Relaxed structures: Pnma SrNbO3(101) on Pm-3m CoAl(110)

1 cell of SrNbO3(101) on 6 of CoAl(110), with [10-1] along [1-10]; the film is strained by +4.9% and −0.8% in the plane and −1.3% along its normal. The learned potential PET-MAD placed the film on the substrate, for up to three pairs of terminations. DFT then relaxed up to 6 Å on each side of the interface, with the rest of the substrate held and the rest of the film rigid, and the same atoms of each slab alone.

The interface (36 Al, 36 Co, 12 Nb, 36 O and 12 Sr atoms), relaxed in r2SCAN+rVV10:
132
Lattice="0 7.9663 0 -8.4495 0 0 0 0 35.84" pbc="T T F"
Al -7.041 0.005 6.846
Al -4.224 0.005 6.846
Al -1.408 0.005 6.846
Al -7.041 3.988 6.846
Al -4.224 3.988 6.846
Al -1.408 3.988 6.846
Co -8.449 1.994 7.004
Co -5.632 1.994 7.004
Co -2.816 1.994 7.004
Co -8.449 5.978 7.004
Co -5.632 5.978 7.004
Co -2.816 5.978 7.004
Co -5.633 -0.001 8.941
Co -2.816 -0.001 8.941
Co 0 -0.001 8.941
Al -7.041 1.991 8.895
Al -4.225 1.991 8.895
Al -1.408 1.991 8.895
Co -5.633 3.982 8.941
Co -2.816 3.982 8.941
Co 0 3.982 8.941
Al -7.041 5.974 8.895
Al -4.225 5.974 8.895
Al -1.408 5.974 8.895
Al -7.042 0 10.889
Al -4.225 0 10.889
Al -1.409 0 10.889
Co -5.633 1.992 10.898
Co -2.816 1.992 10.898
Co 0 1.992 10.898
Al -7.042 3.983 10.889
Al -4.225 3.983 10.889
Al -1.409 3.983 10.889
Co -5.633 5.975 10.898
Co -2.816 5.975 10.898
Co 0 5.975 10.898
Al -7.044 1.992 12.881
Al -4.228 1.992 12.857
Al -1.405 1.991 12.878
Co -5.647 3.986 12.882
Co -2.805 3.986 12.877
Co 0 3.985 12.905
Al -7.05 5.974 12.901
Al -4.227 5.974 12.879
Al -1.4 5.975 12.898
Co -5.648 7.963 12.881
Co -2.805 7.963 12.876
Co 0 7.964 12.905
Co -5.634 1.991 14.828
Co -2.823 1.992 14.817
Al -4.223 3.986 14.826
Al -4.222 7.963 14.824
Co -8.447 1.992 14.891
Al -7.064 3.993 14.909
Al -1.393 3.992 14.897
Co -5.652 5.974 14.871
Co -2.804 5.975 14.86
Al -7.065 7.957 14.909
Al -1.392 7.957 14.898
Co -0.002 5.974 14.986
Co -5.615 0.026 16.812
Co -2.807 0.024 16.803
Al -1.461 1.992 16.817
Co -5.616 3.958 16.818
Co -2.807 3.96 16.805
Al -4.212 5.975 16.833
Al -6.994 1.992 16.851
Al -4.207 1.992 16.871
Al -1.48 5.977 17.042
Co -0.016 0.049 17.095
Co -0.017 3.937 17.088
Al -6.979 5.975 17.079
Nb -6.019 0.029 19.025
Nb -2.038 0.047 19.029
Nb -2.03 3.94 19.026
Nb -6.013 3.959 19.029
O -0.019 0.116 19.145
O -0.023 3.872 19.123
O -6.536 5.973 19.056
O -1.867 5.976 19.081
O -6.245 1.991 19.539
O -2.117 1.994 19.603
O -4.204 4.045 19.708
O -4.197 7.911 19.675
Sr -8.38 5.997 20.818
Sr -8.348 2.014 20.968
Sr -4.126 1.98 21.217
O -6.508 4.286 21.271
O -1.94 4.299 21.261
Sr -4.103 5.986 21.255
O -6.398 7.621 21.265
O -2.02 7.641 21.252
O -6.325 1.984 22.917
O -2.005 1.987 22.928
Nb -6.299 3.996 23.124
O -4.18 3.972 23.089
Nb -2.029 3.995 23.132
Nb -6.322 7.944 23.124
Nb -2.006 7.949 23.129
O -4.178 0.019 23.223
O -8.401 7.923 23.189
O -8.405 4.002 23.358
O -6.238 5.967 23.572
O -2.101 5.971 23.558
Sr -8.405 2.031 25.028
O -6.423 0.293 25.149
Sr -4.176 1.938 25.079
O -6.157 3.664 25.148
O -2.195 3.674 25.15
Sr -4.177 5.931 25.122
Sr -8.405 5.998 25.085
O -1.93 0.284 25.151
O -6.3 5.961 26.811
O -2.05 5.964 26.817
O -4.177 0.008 26.903
O -8.399 3.932 26.906
Nb -6.272 3.974 27.137
Nb -2.077 3.977 27.141
Nb -6.308 7.95 27.142
Nb -2.045 7.952 27.144
O -4.176 3.987 27.281
O -8.401 7.96 27.294
O -6.28 1.978 27.412
O -2.071 1.981 27.411
Sr -8.396 2.29 28.841
Sr -4.177 1.658 28.851
Sr -4.171 5.944 28.931
Sr -8.393 5.969 28.91
O -6.627 4.241 29.053
O -1.726 4.248 29.054
O -5.951 7.666 29.053
O -2.413 7.677 29.055

The strained slab of Pnma SrNbO3(101) alone (12 Nb, 36 O and 12 Sr atoms), relaxed in r2SCAN+rVV10:
60
Lattice="0 7.9663 0 -8.4495 0 0 0 0 23.04" pbc="T T F"
O -6.295 5.965 6.49
O -2.071 5.965 6.493
O -4.182 7.961 6.749
O -6.294 1.981 6.845
O -2.07 1.981 6.841
O -8.407 3.966 6.75
Nb -6.301 3.999 6.756
O -4.183 3.97 6.795
Nb -2.06 3.998 6.755
Nb -6.283 7.929 6.757
Nb -2.08 7.93 6.756
O -8.407 7.959 6.797
Sr -8.407 1.979 8.532
Sr -4.181 1.98 8.543
Sr -8.407 5.977 8.512
Sr -4.181 5.95 8.518
O -6.33 4.229 8.646
O -2.034 4.224 8.645
O -6.253 7.699 8.647
O -2.111 7.704 8.646
O -6.309 1.98 10.336
O -2.054 1.98 10.344
Nb -6.28 3.974 10.617
O -4.182 3.972 10.559
Nb -2.083 3.974 10.617
O -8.406 7.928 10.56
Nb -6.302 7.953 10.619
Nb -2.062 7.953 10.619
O -4.181 0.002 10.703
O -8.406 3.987 10.701
O -6.279 5.963 10.919
O -2.084 5.963 10.914
Sr -4.181 1.936 12.542
Sr -8.409 2.029 12.491
Sr -8.41 5.996 12.548
O -6.427 0.291 12.612
O -1.935 0.282 12.614
O -6.162 3.663 12.611
O -2.2 3.672 12.613
Sr -4.181 5.929 12.585
O -6.305 5.959 14.274
O -2.055 5.963 14.28
O -4.182 0.006 14.366
O -8.404 3.93 14.369
Nb -6.277 3.972 14.6
Nb -2.082 3.975 14.604
Nb -6.312 7.948 14.605
Nb -2.05 7.95 14.607
O -4.18 3.985 14.744
O -8.406 7.958 14.757
O -6.285 1.976 14.875
O -2.076 1.979 14.874
Sr -4.182 1.656 16.313
Sr -8.401 2.288 16.304
Sr -4.176 5.942 16.395
Sr -8.398 5.967 16.372
O -6.632 4.24 16.516
O -1.731 4.247 16.517
O -5.955 7.664 16.516
O -2.417 7.675 16.518

The interface (36 Al, 36 Co, 12 Nb, 36 O and 12 Sr atoms), relaxed in r2SCAN+rVV10:
132
Lattice="0 7.9663 0 -8.4495 0 0 0 0 38.4" pbc="T T F"
Al -7.041 0.005 7.658
Al -4.224 0.005 7.658
Al -1.408 0.005 7.658
Al -7.041 3.988 7.658
Al -4.224 3.988 7.658
Al -1.408 3.988 7.658
Co -8.449 1.994 7.816
Co -5.632 1.994 7.816
Co -2.816 1.994 7.816
Co -8.449 5.978 7.816
Co -5.632 5.978 7.816
Co -2.816 5.978 7.816
Al -7.041 1.991 9.707
Al -4.225 1.991 9.707
Al -1.408 1.991 9.707
Al -7.041 5.974 9.707
Al -4.225 5.974 9.707
Al -1.408 5.974 9.707
Co -5.633 -0.001 9.754
Co -2.816 -0.001 9.754
Co 0 -0.001 9.754
Co -5.633 3.982 9.754
Co -2.816 3.982 9.754
Co 0 3.982 9.754
Al -7.042 0 11.701
Al -4.225 0 11.701
Al -1.409 0 11.701
Co -5.633 1.992 11.711
Co -2.816 1.992 11.711
Co 0 1.992 11.711
Al -7.042 3.983 11.701
Al -4.225 3.983 11.701
Al -1.409 3.983 11.701
Co -5.633 5.975 11.711
Co -2.816 5.975 11.711
Co 0 5.975 11.711
Co -2.816 -0.001 13.695
Al -7.043 1.988 13.704
Al -4.223 1.989 13.704
Al -1.408 1.988 13.7
Co -5.633 3.982 13.691
Co -2.816 3.982 13.688
Co 0 3.982 13.69
Al -7.042 5.976 13.704
Al -4.222 5.976 13.703
Al -1.409 5.976 13.7
Co -5.633 7.966 13.7
Co 0 7.965 13.696
Al -4.221 -0.001 15.71
Co -5.631 1.987 15.669
Co -2.809 1.988 15.667
Co -0.007 1.987 15.67
Al -7.04 3.98 15.687
Al -4.225 3.983 15.684
Al -1.407 3.982 15.685
Co -5.629 5.976 15.668
Co -2.81 5.977 15.668
Co -0.009 5.976 15.667
Al -7.044 7.965 15.71
Al -1.408 7.965 15.709
Co -2.802 0.004 17.639
Co -5.629 3.979 17.598
Co -2.816 3.986 17.586
Co 0 3.975 17.59
Co -5.631 7.962 17.638
Co -0.013 7.958 17.641
Al -7.048 1.974 17.718
Al -4.216 1.991 17.732
Al -7.047 5.97 17.7
Al -4.212 5.985 17.74
Al -1.41 1.999 17.825
Al -1.408 5.965 17.819
Sr -3.251 4.096 20.545
Sr -7.568 3.81 20.565
Sr -3.272 0.286 20.717
Sr -7.535 7.629 20.74
O -5.042 2.325 20.895
O -1.468 2.328 20.894
O -5.72 5.528 20.892
O -0.915 5.55 20.893
O -5.395 7.919 22.383
O -1.186 7.922 22.386
O -7.504 1.97 22.568
O -3.297 5.89 22.602
Nb -5.399 1.971 22.676
Nb -1.185 1.967 22.695
Nb -5.407 5.904 22.676
Nb -1.174 5.911 22.696
O -3.276 1.899 22.982
O -7.524 5.99 22.959
O -5.414 3.934 23.185
O -1.165 3.938 23.186
O -5.497 1.599 24.701
O -1.062 1.591 24.705
Sr -7.508 3.922 24.705
Sr -3.296 3.948 24.68
O -5.31 6.269 24.703
O -1.28 6.284 24.707
Sr -7.503 7.878 24.743
Sr -3.299 7.951 24.708
O -5.359 3.935 26.409
O -1.212 3.935 26.394
O -3.289 1.905 26.612
O -7.513 5.89 26.603
Nb -5.404 1.94 26.673
Nb -1.173 1.94 26.67
O -7.514 1.992 26.701
Nb -5.391 5.929 26.673
O -3.287 5.949 26.709
Nb -1.183 5.929 26.67
O -5.44 7.918 26.937
O -1.134 7.918 26.95
O -5.37 2.159 28.655
O -1.208 2.17 28.652
O -5.428 5.709 28.656
O -1.149 5.699 28.653
Sr -7.52 3.929 28.805
Sr -3.296 3.95 28.781
Sr -7.522 7.922 28.797
Sr -3.297 7.924 28.772
O -7.517 1.947 30.509
O -3.291 1.95 30.541
O -7.517 5.934 30.538
O -3.291 5.929 30.507
O -5.402 7.923 30.496
O -1.184 7.923 30.486
Nb -5.397 1.976 30.561
Nb -1.192 1.977 30.557
Nb -5.41 5.914 30.56
Nb -1.179 5.912 30.556
O -5.407 3.94 30.785
O -1.18 3.94 30.789

The strained slab of Pnma SrNbO3(101) alone (12 Nb, 36 O and 12 Sr atoms), relaxed in r2SCAN+rVV10:
60
Lattice="0 7.9663 0 -8.4495 0 0 0 0 23.04" pbc="T T F"
O -5.11 2.184 6.513
O -1.449 2.189 6.515
O -5.673 5.673 6.513
O -0.891 5.666 6.515
Sr -3.282 0.175 6.746
Sr -3.28 3.888 6.704
Sr -7.505 3.972 6.712
Sr -7.504 7.686 6.753
O -5.387 7.911 8.145
O -1.174 7.911 8.137
O -7.505 1.924 8.281
O -3.281 5.922 8.288
Nb -5.409 1.937 8.425
Nb -1.152 1.936 8.426
Nb -5.379 5.92 8.426
Nb -1.181 5.921 8.427
O -3.28 1.923 8.617
O -7.506 5.946 8.616
O -5.401 3.928 8.725
O -1.161 3.928 8.733
O -5.492 1.648 10.392
O -1.071 1.637 10.392
O -5.294 6.209 10.393
O -1.268 6.219 10.393
Sr -3.282 3.931 10.536
Sr -7.503 3.921 10.555
Sr -7.503 7.872 10.608
Sr -3.283 7.946 10.572
O -5.353 3.928 12.144
O -1.205 3.928 12.129
O -3.282 1.898 12.347
O -7.506 5.883 12.338
Nb -5.397 1.933 12.408
Nb -1.165 1.933 12.405
O -7.507 1.985 12.436
Nb -5.384 5.922 12.408
O -3.28 5.942 12.444
Nb -1.176 5.922 12.405
O -5.433 7.911 12.672
O -1.127 7.911 12.685
O -5.362 2.152 14.39
O -1.201 2.163 14.387
O -5.42 5.702 14.391
O -1.142 5.692 14.388
Sr -7.513 3.922 14.54
Sr -3.289 3.943 14.516
Sr -7.515 7.915 14.531
Sr -3.29 7.917 14.507
O -7.51 1.94 16.244
O -3.284 5.922 16.242
O -5.395 7.916 16.231
O -1.177 7.916 16.221
O -3.284 1.944 16.276
Nb -5.39 1.969 16.296
Nb -1.185 1.97 16.292
O -7.51 5.927 16.273
Nb -5.404 5.907 16.295
Nb -1.172 5.905 16.291
O -5.4 3.933 16.52
O -1.173 3.933 16.524
